Relaxed structures: I41/amd CaCrO4(101) on P63/m Ca5P3O12F(10-11)

3 cells of CaCrO4(101) on 1 of Ca5P3O12F(10-11), with [10-1] along [1-210]; the film is strained by −2.2% and −2.4% in the plane and +2.1% along its normal. The learned potential PET-MAD placed the film on the substrate, for up to three pairs of terminations. DFT then relaxed up to 6 Å on each side of the interface, with the rest of the substrate held and the rest of the film rigid, and the same atoms of each slab alone.

The interface (64 Ca, 24 Cr, 8 F, 192 O and 24 P atoms), relaxed in r2SCAN+rVV10:
312
Lattice="9.3198 0 0 4.6599 10.5923 0 0 0 53.76" pbc="T T F"
O 0.753 0.372 6.8
Ca 13.189 9.45 7.576
O 7.757 10.393 7.742
O 9.152 5.101 7.878
O 7.36 7.014 7.929
P 1.671 0.177 8.015
F 4.15 7.114 7.968
Ca 9.13 2.871 8.173
O 7.941 0.847 8.634
Ca 11.486 6.136 8.638
O 5.379 1.005 8.713
P 8.387 6.194 8.672
O 1.603 1.491 8.874
O 6.857 3.054 8.883
O 5.622 9.681 8.921
O 11.657 8.702 9.01
Ca 9.26 9.432 9.087
P 6.693 1.567 9.231
O 9.549 7.122 9.182
O 2.019 4.142 9.739
Ca 5.871 7.463 9.69
Ca 3.616 2.227 9.854
O 7.709 5.693 9.983
O 9.179 3.078 10.521
P 11.913 8.411 10.514
Ca 9.354 0.663 10.697
O 12.082 6.883 10.696
O 7.64 8.571 10.721
O 6.772 1.426 10.774
O 3.859 0.285 11.018
P 10.523 3.676 10.975
F 4.713 3.876 11.047
O 13.168 9.105 11.047
Ca 7.016 3.852 11.148
O 10.635 8.87 11.223
O 2.024 2.558 11.638
Ca 9.238 6.992 11.58
P 7.714 9.752 11.706
O 10.301 4.849 11.944
O 5.466 6.738 11.971
O 6.328 10.266 12.114
Ca 3.49 5.33 12.392
Ca 5.874 0.153 12.537
O 8.437 0.651 12.939
O 7.654 5.851 12.857
O 8.529 9.314 12.923
P 6.237 6.295 13.235
O 7.443 2.953 13.272
Ca 4.66 9.058 13.327
Ca 2.377 1.578 13.727
F 4.66 1.624 13.766
O 10.103 7.016 13.847
P 8.233 1.809 13.923
O 5.451 5.144 13.88
O 3.316 7.119 13.936
O 11.312 9.224 14.1
O 2.668 3.997 14.159
Ca 9.32 4.787 14.198
O 6.27 7.47 14.234
O 9.586 2.374 14.404
P 11.317 7.729 14.454
O 6.537 10.268 14.987
Ca 5.749 3.153 15.066
Ca 8.23 8.465 15.079
O 7.443 1.351 15.158
P 2.663 3.889 15.691
O 4.394 9.244 15.742
O 7.71 4.148 15.911
Ca 4.66 6.831 15.947
O 2.668 2.394 16.045
O 11.312 7.621 15.986
O 10.664 4.499 16.21
P 5.746 9.81 16.222
O 3.877 4.603 16.298
O 8.529 6.474 16.265
F 9.32 9.995 16.379
Ca 11.603 10.041 16.418
Ca 9.32 2.56 16.819
P 7.743 5.323 16.91
O 6.537 8.665 16.873
O 0.882 0.376 17.206
O 5.451 2.304 17.222
O 6.325 5.768 17.288
Ca 3.466 0.886 17.64
Ca 10.513 6.29 17.732
O 7.655 1.409 18.084
O 8.529 4.872 18.15
O 3.778 6.801 18.166
P 6.237 1.853 18.462
O 12.103 9.103 18.499
Ca 4.66 4.616 18.553
Ca 7.037 7.728 18.954
F 9.32 7.774 18.993
O 5.451 0.702 19.107
O 10.103 2.573 19.074
P 3.574 7.959 19.15
O 3.316 2.677 19.162
O 11.312 4.782 19.327
Ca 9.32 0.345 19.425
O 7.328 10.147 19.386
O 6.27 3.028 19.461
O 4.926 8.524 19.63
P 1.997 3.287 19.68
O 6.537 5.825 20.214
Ca 8.23 4.023 20.306
Ca 10.409 9.303 20.293
O 12.103 7.501 20.385
P 7.323 10.04 20.918
O 4.394 4.802 20.968
O 12.37 10.298 21.138
Ca 4.66 2.389 21.174
O 1.992 3.179 21.213
O 7.328 8.545 21.272
O 1.344 0.057 21.436
P 5.746 5.368 21.449
O 3.877 0.161 21.525
O 8.529 2.032 21.491
F 9.32 5.553 21.606
Ca 11.603 5.598 21.645
Ca 4.66 8.71 22.045
P 7.743 0.881 22.137
O 6.537 4.223 22.1
O 5.542 6.526 22.433
O 6.329 1.335 22.53
O 10.148 8.689 22.485
Ca 8.109 7.049 22.838
Ca 1.214 1.82 22.98
O 12.333 7.618 23.238
O 8.534 0.402 23.372
O 3.716 2.287 23.481
P 10.911 8.019 23.646
O 2.844 4.645 23.707
Ca 4.71 0.117 23.759
O 10.087 6.776 23.997
Ca 7.022 3.297 24.248
F 9.309 3.32 24.159
O 7.964 8.844 24.371
P 3.54 3.477 24.453
O 5.423 8.625 24.476
O 7.439 5.671 24.608
Ca 4.672 6.35 24.605
O 1.842 0.282 24.711
O 10.916 9.047 24.81
O 4.891 3.995 24.962
P 6.662 9.368 25.01
Ca 10.389 4.976 25.284
O 6.594 1.392 25.469
Ca 12.878 10.153 25.488
O 2.59 3.096 25.618
O 12.072 6.463 25.828
O 4.402 0.427 26.112
P 7.444 5.587 26.146
O 6.845 9.215 26.543
O 7.45 4.125 26.569
O 6.117 6.213 26.647
Ca 9.332 8.667 26.58
P 5.715 1.044 26.675
O 8.666 6.331 26.744
Ca 2.289 1.153 26.854
O 3.851 8.351 27.092
F 9.445 0.495 27.161
P 12.28 7.062 27.218
O 11.084 10.527 27.481
O 5.348 2.202 27.617
O 10.926 7.465 27.815
O 3.717 6.021 28.036
Ca 5.408 4.425 28.082
Ca 5.892 7.799 28.179
Ca 12.991 9.962 28.832
O 3.479 0.533 28.883
O 8.268 8.472 28.93
Ca 9.382 6.348 29.13
O 8.918 4.091 29.415
O 8.151 1.497 29.619
O 6.043 9.734 29.652
Cr 7.672 9.802 29.731
Ca 5.453 1.288 29.77
O 6.84 6.255 29.758
O 4.211 7.791 29.85
O 2.077 2.871 29.861
O 6.433 3.348 30.115
O 11.045 9.733 30.078
Cr 8.054 3.003 30.233
O 4.397 5.033 30.225
O 11.277 6.248 30.351
Cr 3.596 6.402 30.514
O 8.176 9.92 31.273
Cr 2.503 2.745 31.39
Cr 7.128 6.434 31.383
O 4.133 2.407 31.454
O 8.757 6.512 31.501
Cr 11.61 9.887 31.607
O 13.223 9.978 31.574
O 8.371 2.991 31.852
O 6.451 7.771 32.025
O 1.655 1.514 32.119
O 3.716 6.63 32.146
O 6.265 0.686 32.19
O 2.041 4.058 32.289
O 6.532 5.22 32.296
O 11.049 8.666 32.518
Ca 5.984 9.947 32.638
Ca 6.042 2.999 32.708
Ca 10.778 6.32 32.697
Ca 9.755 2.877 33.772
Ca 5.077 6.428 33.908
Ca 9.683 9.963 33.942
O 9.414 0.611 34.327
O 4.681 1.635 34.269
O 4.754 4.142 34.327
O 9.341 5.165 34.269
O 9.414 7.673 34.327
O 4.681 8.696 34.269
O 7.383 2.866 34.649
O 12.043 6.397 34.649
O 7.383 9.928 34.649
O 2.417 2.81 35.017
O 7.077 6.34 35.017
O 11.737 9.871 35.017
Cr 4.055 2.881 35.112
Cr 8.715 6.412 35.112
Cr 13.375 9.942 35.112
Cr 7.718 2.869 36.273
Cr 3.058 6.4 36.273
Cr 7.718 9.931 36.273
O 9.357 2.943 36.365
O 4.697 6.474 36.365
O 9.357 10.004 36.365
O 4.389 2.885 36.737
O 9.049 6.416 36.737
O 4.389 9.947 36.737
O 2.429 0.583 37.114
O 7.023 1.607 37.06
O 7.089 4.114 37.114
O 2.363 5.138 37.06
O 11.749 7.645 37.114
O 7.023 8.669 37.06
Ca 2.062 2.871 37.518
Ca 6.722 6.402 37.518
Ca 11.382 9.932 37.518
Ca 5.712 2.878 38.694
Ca 10.372 6.409 38.694
Ca 5.712 9.94 38.694
O 10.002 1.635 39.093
O 5.342 5.165 39.093
O 10.002 8.696 39.093
O 5.415 0.611 39.151
O 10.075 4.142 39.151
O 5.415 7.673 39.151
O 3.385 2.866 39.473
O 8.045 6.397 39.473
O 12.705 9.928 39.473
O 7.739 2.81 39.841
O 3.079 6.34 39.841
O 7.739 9.871 39.841
Cr 9.377 2.881 39.937
Cr 4.717 6.412 39.937
Cr 9.377 9.942 39.937
Cr 3.72 2.869 41.097
Cr 8.38 6.4 41.097
Cr 13.04 9.931 41.097
O 5.358 2.943 41.189
O 10.018 6.474 41.189
O 5.358 10.004 41.189
O 9.71 2.885 41.561
O 5.05 6.416 41.561
O 9.71 9.947 41.561
O 7.751 0.583 41.938
O 3.024 1.607 41.885
O 3.091 4.114 41.938
O 7.684 5.138 41.885
O 7.751 7.645 41.938
O 12.344 8.669 41.885
Ca 7.4 2.863 42.349
Ca 12.059 6.394 42.349
Ca 7.4 9.925 42.349
Ca 1.656 2.857 43.523
Ca 6.316 6.388 43.523
Ca 10.975 9.918 43.523
O 1.361 0.627 43.92
O 6.001 1.562 43.883
O 6.02 4.158 43.92
O 10.661 5.092 43.883
O 10.68 7.689 43.92
O 6.001 8.623 43.883
O 8.599 2.852 44.465
O 3.939 6.383 44.465
O 8.599 9.913 44.465
O 3.723 2.864 44.572
O 8.383 6.395 44.572
O 13.043 9.926 44.572
Cr 5.372 2.854 44.66
Cr 10.032 6.385 44.66
Cr 5.372 9.916 44.66
O 1.281 2.87 46.114
Cr 8.953 2.854 46.073
Cr 4.293 6.385 46.073
O 5.941 6.401 46.114
Cr 8.953 9.916 46.073
O 10.601 9.932 46.114
O 5.684 2.832 46.244
O 10.344 6.363 46.244
O 5.684 9.894 46.244
O 3.721 0.636 46.847
O 8.407 1.533 46.849
Ca 3.377 2.851 46.814
O 8.381 4.167 46.847
O 3.747 5.064 46.849
Ca 8.037 6.381 46.814
O 3.721 7.698 46.847
O 8.407 8.594 46.849
Ca 12.697 9.912 46.814

The slab of P63/m Ca5P3O12F(10-11) alone (40 Ca, 8 F, 96 O and 24 P atoms), relaxed in r2SCAN+rVV10:
168
Lattice="9.3198 0 0 4.6599 10.5923 0 0 0 35.84" pbc="T T F"
O 0.753 0.372 7.046
Ca 13.189 9.45 7.822
O 7.757 10.393 7.988
O 9.152 5.101 8.124
O 7.36 7.014 8.175
F 4.15 7.114 8.214
P 1.671 0.177 8.261
Ca 9.13 2.871 8.419
O 7.941 0.847 8.88
Ca 11.486 6.136 8.884
P 8.387 6.194 8.918
O 5.379 1.005 8.958
O 1.603 1.491 9.12
O 6.857 3.054 9.129
O 5.622 9.681 9.166
O 11.657 8.702 9.256
Ca 9.26 9.432 9.333
O 9.549 7.122 9.428
P 6.693 1.567 9.477
Ca 5.871 7.463 9.936
O 2.019 4.142 9.985
Ca 3.616 2.227 10.1
O 7.709 5.693 10.229
O 9.179 3.078 10.767
P 11.913 8.411 10.76
Ca 9.354 0.663 10.943
O 12.082 6.883 10.941
O 6.772 1.426 11.02
O 7.64 8.571 10.967
P 10.523 3.676 11.221
O 3.859 0.285 11.263
F 4.713 3.876 11.293
O 13.168 9.105 11.292
Ca 7.016 3.852 11.394
O 10.635 8.87 11.469
Ca 9.238 6.992 11.826
O 2.024 2.558 11.884
P 7.714 9.752 11.951
O 10.301 4.849 12.19
O 5.466 6.738 12.217
O 6.328 10.266 12.36
Ca 3.49 5.33 12.638
Ca 5.874 0.153 12.783
O 7.654 5.851 13.103
O 8.437 0.651 13.185
O 8.529 9.314 13.169
O 7.443 2.953 13.518
P 6.237 6.295 13.481
Ca 4.66 9.058 13.573
Ca 2.377 1.578 13.973
F 4.66 1.624 14.012
O 5.451 5.144 14.126
O 10.103 7.016 14.093
P 8.233 1.809 14.169
O 3.316 7.119 14.181
O 11.312 9.224 14.346
O 2.668 3.997 14.405
Ca 9.32 4.787 14.444
O 6.27 7.47 14.48
O 9.586 2.374 14.649
P 11.317 7.729 14.7
O 6.537 10.268 15.233
Ca 5.749 3.153 15.312
Ca 8.23 8.465 15.325
O 7.443 1.351 15.404
P 2.663 3.889 15.937
O 4.394 9.244 15.987
O 7.71 4.148 16.157
Ca 4.66 6.831 16.193
O 11.312 7.621 16.232
O 2.668 2.394 16.291
O 10.664 4.499 16.455
O 3.877 4.603 16.544
O 8.529 6.474 16.511
P 5.746 9.81 16.468
F 9.32 9.995 16.625
Ca 11.603 10.041 16.664
Ca 9.32 2.56 17.064
O 6.537 8.665 17.119
P 7.743 5.323 17.156
O 0.882 0.376 17.452
O 5.451 2.304 17.468
O 6.325 5.768 17.533
Ca 3.466 0.886 17.886
Ca 10.513 6.29 17.978
O 7.655 1.409 18.33
O 8.529 4.872 18.396
O 3.778 6.801 18.412
P 6.237 1.853 18.708
O 12.103 9.103 18.745
Ca 4.66 4.616 18.799
Ca 7.037 7.728 19.2
F 9.32 7.774 19.238
O 10.103 2.573 19.32
O 5.451 0.702 19.353
O 3.316 2.677 19.408
P 3.574 7.959 19.396
O 11.312 4.782 19.573
O 7.328 10.147 19.632
Ca 9.32 0.345 19.671
O 6.27 3.028 19.706
P 1.997 3.287 19.926
O 4.926 8.524 19.876
O 6.537 5.825 20.46
Ca 10.409 9.303 20.538
Ca 8.23 4.023 20.552
O 12.103 7.501 20.63
O 4.394 4.802 21.214
P 7.323 10.04 21.164
Ca 4.66 2.389 21.42
O 12.37 10.298 21.384
O 1.992 3.179 21.459
O 7.328 8.545 21.517
O 1.344 0.057 21.682
O 8.529 2.032 21.737
P 5.746 5.368 21.695
O 3.877 0.161 21.77
F 9.32 5.553 21.852
Ca 11.603 5.598 21.891
O 6.537 4.223 22.346
Ca 4.66 8.71 22.291
P 7.743 0.881 22.383
O 10.142 8.393 22.623
O 6.319 1.337 22.734
O 5.542 6.526 22.679
Ca 8.104 7.019 23.062
Ca 1.166 1.85 23.214
O 12.329 7.502 23.513
O 8.51 0.441 23.648
O 3.685 2.344 23.678
P 10.928 8.008 23.877
Ca 4.731 0.21 24.036
O 2.633 4.628 23.985
O 8.031 8.894 24.392
Ca 6.956 3.328 24.464
F 9.261 3.307 24.563
O 10.118 6.895 24.584
O 5.503 8.67 24.551
P 3.452 3.511 24.65
O 7.21 5.75 24.839
O 10.981 9.21 24.84
O 1.943 0.3 24.904
Ca 4.634 6.522 24.918
O 4.795 4.11 25.111
P 6.75 9.364 25.091
O 6.258 1.48 25.613
Ca 10.366 4.955 25.749
O 2.63 3.036 25.88
Ca 12.757 10.309 25.911
O 4.438 0.057 26.443
P 7.289 5.613 26.381
Ca 9.376 8.329 26.489
O 6.991 9.07 26.595
O 7.116 4.128 26.734
O 3.055 5.697 26.734
O 3.712 8.092 26.67
P 5.601 0.99 26.939
O 8.606 6.17 26.896
Ca 2.496 1.037 26.981
O 6.041 6.337 26.97
Ca 4.854 4.316 27.451
F 0.494 0.058 27.583
P 12.313 7.017 27.582
O 6.636 0.177 27.676
O 4.849 2.083 27.729
O 10.889 7.405 27.851
Ca 5.457 8.331 28.04
O 3.907 6.828 28.799

The strained slab of I41/amd CaCrO4(101) alone (24 Ca, 24 Cr and 96 O atoms), relaxed in r2SCAN+rVV10:
144
Lattice="9.3198 0 0 4.6599 10.5923 0 0 0 30.72" pbc="T T F"
O 4.042 0.74 6.626
O 8.742 1.637 6.637
Ca 4.405 2.951 6.649
O 8.702 4.271 6.626
O 4.082 5.168 6.638
Ca 9.065 6.481 6.649
O 4.042 7.801 6.625
O 8.741 8.698 6.637
Ca 4.405 10.012 6.649
O 2.114 2.978 7.228
O 6.773 6.51 7.229
O 11.433 10.039 7.228
O 6.504 2.924 7.353
Cr 8.154 2.948 7.404
Cr 3.495 6.479 7.404
O 11.165 6.455 7.353
O 6.504 9.986 7.354
Cr 8.154 10.01 7.404
Cr 2.421 2.95 8.813
Cr 7.081 6.481 8.813
Cr 11.741 10.011 8.813
O 4.069 2.936 8.902
O 8.73 6.465 8.902
O 13.389 9.996 8.902
O 8.504 2.958 9.012
O 3.845 6.491 9.011
O 8.505 10.02 9.012
O 1.768 1.645 9.55
O 6.427 5.175 9.549
O 11.087 8.706 9.549
O 6.456 0.712 9.595
O 11.116 4.243 9.595
O 6.457 7.773 9.596
Ca 6.137 2.946 9.951
Ca 10.797 6.477 9.951
Ca 6.136 10.007 9.951
Ca 9.718 2.938 11.121
Ca 5.058 6.469 11.121
Ca 9.718 9.999 11.121
O 4.703 1.686 11.527
O 9.363 5.217 11.527
O 4.703 8.747 11.527
O 9.436 0.662 11.585
O 4.776 4.193 11.585
O 9.436 7.724 11.585
O 7.406 2.918 11.907
O 12.066 6.449 11.907
O 7.406 9.979 11.907
O 2.44 2.861 12.275
O 7.1 6.392 12.275
O 11.76 9.922 12.275
Cr 4.078 2.932 12.371
Cr 8.738 6.463 12.371
Cr 13.398 9.994 12.371
Cr 7.741 2.92 13.531
Cr 3.081 6.451 13.531
Cr 7.741 9.982 13.531
O 9.379 2.994 13.623
O 4.719 6.525 13.623
O 9.379 10.056 13.623
O 4.411 2.937 13.995
O 9.071 6.468 13.995
O 4.411 9.998 13.995
O 7.045 1.659 14.319
O 2.385 5.189 14.319
O 7.045 8.72 14.319
O 2.452 0.635 14.372
O 7.112 4.165 14.372
O 11.772 7.696 14.372
Ca 2.085 2.922 14.776
Ca 6.745 6.453 14.776
Ca 11.405 9.984 14.776
Ca 5.735 2.929 15.953
Ca 10.395 6.46 15.953
Ca 5.735 9.991 15.953
O 5.438 0.662 16.409
O 10.025 1.686 16.352
O 10.098 4.193 16.409
O 5.365 5.217 16.352
O 5.438 7.724 16.409
O 10.025 8.747 16.352
O 3.408 2.918 16.731
O 8.068 6.449 16.731
O 12.727 9.979 16.731
O 7.761 2.861 17.099
O 3.101 6.392 17.099
O 7.761 9.922 17.099
Cr 9.399 2.932 17.195
Cr 4.739 6.463 17.195
Cr 9.399 9.994 17.195
Cr 3.742 2.92 18.355
O 5.381 2.994 18.448
Cr 8.402 6.451 18.355
O 10.041 6.525 18.448
Cr 13.062 9.982 18.355
O 5.381 10.056 18.448
O 9.733 2.937 18.819
O 5.073 6.468 18.819
O 9.733 9.998 18.819
O 3.047 1.659 19.143
O 7.707 5.189 19.143
O 12.367 8.72 19.143
O 7.773 0.635 19.196
O 3.113 4.165 19.196
O 7.773 7.696 19.196
Ca 7.422 2.915 19.607
Ca 12.082 6.446 19.607
Ca 7.422 9.976 19.607
Ca 1.678 2.908 20.781
Ca 6.338 6.439 20.781
Ca 10.998 9.97 20.781
O 6.023 1.613 21.141
O 10.683 5.144 21.141
O 6.023 8.674 21.141
O 1.383 0.679 21.178
O 6.043 4.209 21.178
O 10.703 7.74 21.178
O 8.621 2.903 21.724
O 3.961 6.434 21.724
O 8.621 9.965 21.724
O 3.746 2.916 21.83
O 8.405 6.446 21.83
O 13.065 9.977 21.83
Cr 5.394 2.906 21.919
Cr 10.054 6.436 21.919
Cr 5.394 9.967 21.919
Cr 8.975 2.906 23.331
Cr 4.315 6.436 23.331
Cr 8.975 9.967 23.331
O 1.304 2.921 23.373
O 5.964 6.452 23.373
O 10.624 9.983 23.373
O 5.707 2.883 23.503
O 10.366 6.414 23.503
O 5.707 9.945 23.503
O 3.744 0.688 24.105
O 8.43 1.584 24.108
Ca 3.4 2.902 24.072
O 8.404 4.218 24.105
O 3.77 5.115 24.108
Ca 8.06 6.433 24.072
O 3.744 7.749 24.105
O 8.43 8.646 24.108
Ca 12.719 9.963 24.072

The interface (64 Ca, 24 Cr, 8 F, 192 O and 24 P atoms), relaxed in r2SCAN+rVV10:
312
Lattice="9.3198 0 0 4.6599 10.5923 0 0 0 56" pbc="T T F"
O 0.753 0.372 6.658
Ca 13.189 9.45 7.434
O 7.757 10.393 7.6
O 9.152 5.101 7.736
O 7.36 7.014 7.787
F 4.15 7.114 7.825
P 1.671 0.177 7.873
Ca 9.13 2.871 8.03
O 7.941 0.847 8.492
Ca 11.486 6.136 8.495
P 8.387 6.194 8.53
O 5.379 1.005 8.57
O 1.603 1.491 8.732
O 6.857 3.054 8.74
O 5.622 9.681 8.778
O 11.657 8.702 8.868
Ca 9.26 9.432 8.944
O 9.549 7.122 9.04
P 6.693 1.567 9.089
Ca 5.871 7.463 9.548
O 2.019 4.142 9.596
Ca 3.616 2.227 9.711
O 7.709 5.693 9.841
O 9.179 3.078 10.378
P 11.913 8.411 10.372
Ca 9.354 0.663 10.555
O 6.772 1.426 10.632
O 12.082 6.883 10.553
O 7.64 8.571 10.579
P 10.523 3.676 10.833
O 3.859 0.285 10.875
F 4.713 3.876 10.905
O 13.168 9.105 10.904
Ca 7.016 3.852 11.006
O 10.635 8.87 11.08
Ca 9.238 6.992 11.438
O 2.024 2.558 11.496
P 7.714 9.752 11.563
O 10.301 4.849 11.801
O 5.466 6.738 11.829
O 6.328 10.266 11.972
Ca 3.49 5.33 12.25
Ca 5.874 0.153 12.395
O 7.654 5.851 12.715
O 8.437 0.651 12.796
O 8.529 9.314 12.781
O 7.443 2.953 13.13
P 6.237 6.295 13.093
Ca 4.66 9.058 13.184
Ca 2.377 1.578 13.585
F 4.66 1.624 13.623
O 5.451 5.144 13.738
O 10.103 7.016 13.705
P 8.233 1.809 13.781
O 3.316 7.119 13.793
O 2.668 3.997 14.017
O 11.312 9.224 13.958
Ca 9.32 4.787 14.055
O 6.27 7.47 14.091
O 9.586 2.374 14.261
P 11.317 7.729 14.311
O 6.537 10.268 14.845
Ca 5.749 3.153 14.923
Ca 8.23 8.465 14.937
O 7.443 1.351 15.015
P 2.663 3.889 15.549
O 4.394 9.244 15.599
O 7.71 4.148 15.769
Ca 4.66 6.831 15.805
O 11.312 7.621 15.843
O 2.668 2.394 15.902
O 10.664 4.499 16.067
O 8.529 6.474 16.122
P 5.746 9.81 16.08
O 3.877 4.603 16.155
F 9.32 9.995 16.237
Ca 11.603 10.041 16.276
Ca 9.32 2.56 16.676
O 6.537 8.665 16.73
P 7.743 5.323 16.767
O 0.882 0.376 17.064
O 5.451 2.304 17.079
O 6.325 5.768 17.145
Ca 3.466 0.886 17.498
Ca 10.513 6.29 17.589
O 7.655 1.409 17.942
O 8.529 4.872 18.008
O 3.778 6.801 18.023
P 6.237 1.853 18.32
Ca 4.66 4.616 18.411
O 12.103 9.103 18.357
Ca 7.037 7.728 18.811
O 10.103 2.573 18.932
F 9.32 7.774 18.85
O 5.451 0.702 18.965
O 3.316 2.677 19.02
P 3.574 7.959 19.007
O 11.312 4.782 19.185
O 7.328 10.147 19.244
Ca 9.32 0.345 19.282
O 6.27 3.028 19.318
P 1.997 3.287 19.538
O 4.926 8.524 19.488
O 6.537 5.825 20.072
Ca 8.23 4.023 20.164
O 12.103 7.501 20.242
Ca 10.409 9.303 20.15
O 4.394 4.802 20.826
P 7.323 10.04 20.776
Ca 4.66 2.389 21.032
O 12.37 10.298 20.996
O 1.992 3.179 21.07
O 7.328 8.545 21.129
O 1.344 0.057 21.294
O 8.529 2.032 21.349
P 5.746 5.368 21.306
O 3.877 0.161 21.382
F 9.32 5.553 21.464
Ca 11.603 5.598 21.503
Ca 4.66 8.71 21.903
P 7.743 0.881 21.994
O 6.537 4.223 21.957
O 5.542 6.526 22.291
O 10.092 8.405 22.258
O 6.319 1.324 22.371
Ca 8.107 7.009 22.731
Ca 1.164 1.858 22.809
O 12.338 7.576 23.129
O 3.744 2.412 23.204
O 8.52 0.455 23.256
P 10.913 8.01 23.492
O 2.893 4.795 23.614
Ca 4.639 0.203 23.689
F 9.356 3.513 23.972
Ca 7.072 3.219 24.073
O 5.466 8.707 24.128
P 3.57 3.549 24.21
O 10.167 6.843 24.168
O 2.139 0.29 24.253
O 7.152 5.712 24.447
O 7.996 8.717 24.374
Ca 4.678 6.463 24.525
O 10.92 9.197 24.472
P 6.677 9.422 24.728
O 4.929 4.005 24.769
O 6.313 1.349 25.294
O 2.663 3.078 25.365
Ca 10.469 4.947 25.368
Ca 12.806 10.206 25.468
P 7.365 5.546 25.968
O 4.25 0.286 26.163
F 9.383 1.318 26.183
O 7.281 4.054 26.319
Ca 9.498 8.418 26.265
O 6.505 9.476 26.272
O 8.689 6.143 26.405
O 3.789 7.935 26.392
Ca 2.183 1.221 26.465
P 5.648 0.834 26.598
O 3.192 5.545 26.584
O 6.126 6.208 26.659
Ca 5.019 4.059 27.062
O 11.083 10.197 27.074
P 12.359 6.912 27.302
O 10.917 7.235 27.547
O 5.481 1.919 27.659
Ca 5.643 8.095 27.764
O 3.058 2.91 28.267
O 8.184 7.894 28.356
O 13.581 10.13 28.353
O 3.839 6.878 28.65
Cr 3.201 3.295 29.819
Cr 7.955 7.294 29.824
Cr 12.917 10.419 29.784
O 11.299 10.512 29.806
O 6.333 7.177 29.981
O 4.449 4.367 30.141
O 1.795 3.943 30.313
O 8.714 5.878 30.259
O 8.926 1.214 30.472
O 3.568 1.958 30.737
Ca 4.26 6.8 30.818
O 4.078 9.181 30.789
O 8.53 8.425 30.897
Ca 9.306 10.549 30.862
Ca 9.014 3.514 30.96
Ca 5.174 3.414 32.225
Ca 9.856 7.013 32.233
Ca 5.301 10.531 32.245
O 5.662 1.214 32.594
O 1.008 2.211 32.591
O 5.566 5.657 32.566
O 10.481 9.223 32.568
O 10.104 4.789 32.72
O 5.696 8.265 32.676
O 7.57 3.407 32.882
O 12.236 6.902 32.889
O 7.658 10.474 32.912
O 3.202 3.641 33.272
O 7.889 6.856 33.302
O 7.954 0.033 33.354
Cr 1.574 3.517 33.381
Cr 6.255 6.922 33.373
Cr 10.992 10.532 33.392
Cr 7.285 3.436 34.519
Cr 11.947 6.964 34.517
Cr 7.301 10.496 34.515
O 5.656 3.462 34.641
O 10.319 7.025 34.642
O 5.67 10.543 34.62
O 10.605 3.41 34.979
O 5.945 6.94 34.979
O 10.605 10.471 34.979
O 3.311 1.157 35.303
O 7.971 4.688 35.303
O 12.631 8.218 35.303
O 7.905 2.181 35.356
O 3.245 5.712 35.356
O 7.905 9.242 35.356
Ca 3.612 3.424 35.76
Ca 8.272 6.955 35.76
Ca 12.932 10.486 35.76
Ca 9.282 3.417 36.937
Ca 4.622 6.948 36.937
Ca 9.282 10.479 36.937
O 9.652 1.13 37.336
O 4.992 4.661 37.336
O 9.652 8.191 37.336
O 4.919 2.153 37.393
O 9.579 5.684 37.393
O 4.919 9.215 37.393
O 2.289 3.429 37.715
O 6.949 6.959 37.715
O 11.609 10.49 37.715
O 7.255 3.486 38.084
O 11.915 7.016 38.084
O 7.255 10.547 38.084
Cr 5.617 3.414 38.179
Cr 10.277 6.945 38.179
Cr 5.617 10.476 38.179
Cr 1.954 3.426 39.339
Cr 6.614 6.957 39.339
Cr 11.274 10.488 39.339
O 9.636 3.352 39.431
O 4.976 6.883 39.431
O 9.636 10.414 39.431
O 5.284 3.41 39.803
O 9.944 6.94 39.803
O 5.284 10.471 39.803
O 7.31 1.157 40.127
O 2.65 4.688 40.127
O 7.31 8.218 40.127
O 2.583 2.181 40.18
O 7.243 5.712 40.18
O 11.903 9.242 40.18
Ca 7.61 3.424 40.584
Ca 12.27 6.955 40.584
Ca 7.61 10.486 40.584
Ca 3.96 3.417 41.761
Ca 8.62 6.948 41.761
Ca 13.28 10.479 41.761
O 4.33 1.13 42.16
O 8.917 2.153 42.217
O 8.99 4.661 42.16
O 4.257 5.684 42.217
O 4.33 8.191 42.16
O 8.917 9.215 42.217
O 6.287 3.429 42.539
O 10.947 6.959 42.539
O 6.287 10.49 42.539
O 1.909 3.363 42.893
O 6.569 6.894 42.893
O 11.228 10.424 42.893
Cr 9.602 3.407 43.003
Cr 4.942 6.938 43.003
Cr 9.602 10.468 43.003
Cr 5.937 3.393 44.132
Cr 10.597 6.924 44.132
Cr 5.937 10.455 44.132
O 4.31 3.35 44.191
O 8.97 6.881 44.191
O 13.63 10.412 44.191
O 9.284 3.448 44.623
O 4.624 6.979 44.623
O 9.284 10.51 44.623
O 1.869 1.16 44.927
O 6.595 2.099 44.878
O 6.528 4.691 44.927
O 11.254 5.63 44.878
O 11.188 8.222 44.927
O 6.595 9.161 44.878
Ca 2.378 3.398 45.346
Ca 7.038 6.928 45.346
Ca 11.698 10.459 45.346
Ca 7.797 3.401 46.543
Ca 3.137 6.932 46.543
Ca 7.797 10.463 46.543
O 8.339 1.195 46.916
O 3.679 4.726 46.916
O 8.339 8.257 46.916
O 3.502 2.091 47.021
O 8.162 5.622 47.021
O 12.822 9.152 47.021
O 5.868 3.268 47.656
O 10.528 6.798 47.656
O 5.868 10.329 47.656
Cr 4.249 3.398 47.776
Cr 8.909 6.929 47.776
Cr 13.569 10.46 47.776
O 3.831 3.5 49.287
O 8.491 7.031 49.287
O 13.151 10.562 49.287
